Relaxed structures from a DFT study of gaseous SnCl3(OCH2CF3); name: trichloro(2,2,2-trifluoroethoxo)tin

They can include metastable forms and fragments. An ion may have rearranged or come apart. Learned potentials proposed many of the starting structures.

The neutral form of SnCl3(OCH2CF3) (2 C, 3 Cl, 3 F, 2 H, 1 O and 1 Sn atoms, singlet), relaxed in ωB97X-D3(BJ):
12
pbc="F F F"
Sn -0.761 1.687 0.574
Cl 0.686 3.117 -0.439
Cl -0.051 1.101 2.662
Cl -2.799 2.693 0.687
F 1.144 -0.9 -1.981
C 1.055 -1.076 -0.659
F 1.711 -0.047 -0.071
F 1.704 -2.205 -0.343
C -0.384 -1.13 -0.172
O -1.06 0.067 -0.451
H -0.889 -1.94 -0.703
H -0.356 -1.369 0.897

The cation of SnCl3(OCH2CF3) (2 C, 3 Cl, 3 F, 2 H, 1 O and 1 Sn atoms, charge +1, doublet), relaxed in ωB97X-D3(BJ):
12
pbc="F F F"
Sn -0.665 1.744 1.18
Cl 0.8 3.128 0.209
Cl 0.124 0.433 2.829
Cl -2.789 2.415 1.366
F 0.989 -0.54 -2.232
C 1.056 -1.001 -1.014
F 1.831 -0.256 -0.255
F 1.418 -2.256 -0.981
C -0.503 -0.967 -0.335
O -0.888 0.295 -0.361
H -1.043 -1.587 -1.061
H -0.328 -1.406 0.654

The anion of SnCl3(OCH2CF3) (2 C, 3 Cl, 3 F, 2 H, 1 O and 1 Sn atoms, charge -1, doublet), relaxed in ωB97X-D3(BJ):
12
pbc="F F F"
Sn -0.77 2.12 0.782
Cl -0.173 3.901 -0.822
Cl -0.519 1.023 3.018
Cl -2.965 1.393 0.133
F 0.909 -1.281 -2.079
C 1.004 -1.459 -0.749
F 2.286 -1.225 -0.413
F 0.774 -2.778 -0.516
C 0.022 -0.612 0.038
O 0.272 0.73 -0.202
H -0.983 -0.921 -0.282
H 0.143 -0.892 1.093

The neutral form of SnCl2(OCH2CF3) (2 C, 2 Cl, 3 F, 2 H, 1 O and 1 Sn atoms, doublet), relaxed in ωB97X-D3(BJ):
11
pbc="F F F"
Sn -1.152 -1.02 1.514
Cl -3.004 -0.561 0.181
Cl -1.663 -0.544 3.724
F 2.315 -0.441 -0.596
C 1.093 -0.205 -1.086
F 0.437 -1.395 -1.101
F 1.223 0.197 -2.358
C 0.322 0.821 -0.271
O 0.138 0.397 1.05
H 0.912 1.742 -0.262
H -0.621 1.009 -0.797

The cation of SnCl2(OCH2CF3) (2 C, 2 Cl, 3 F, 2 H, 1 O and 1 Sn atoms, charge +1, singlet), relaxed in ωB97X-D3(BJ):
11
pbc="F F F"
Sn -1.258 -0.505 1.22
Cl -3.257 -0.697 0.258
Cl -0.756 -1.651 3.053
F 2.06 -0.538 -0.045
C 1.021 -0.233 -0.777
F 0.015 -1.273 -0.397
F 1.246 -0.44 -2.039
C 0.365 1.099 -0.447
O -0.195 1.053 0.853
H 1.139 1.869 -0.46
H -0.38 1.316 -1.22

The anion of SnCl2(OCH2CF3) (2 C, 2 Cl, 3 F, 2 H, 1 O and 1 Sn atoms, charge -1, singlet), relaxed in ωB97X-D3(BJ):
11
pbc="F F F"
Sn -0.955 -0.589 2.517
Cl -3.076 -0.1 1.351
Cl -0.323 1.781 2.795
F 2.276 -0.308 -0.959
C 0.986 -0.306 -1.352
F 0.739 -1.527 -1.87
F 0.902 0.573 -2.387
C 0.025 0.08 -0.245
O 0.107 -0.825 0.795
H 0.294 1.103 0.055
H -0.975 0.119 -0.7
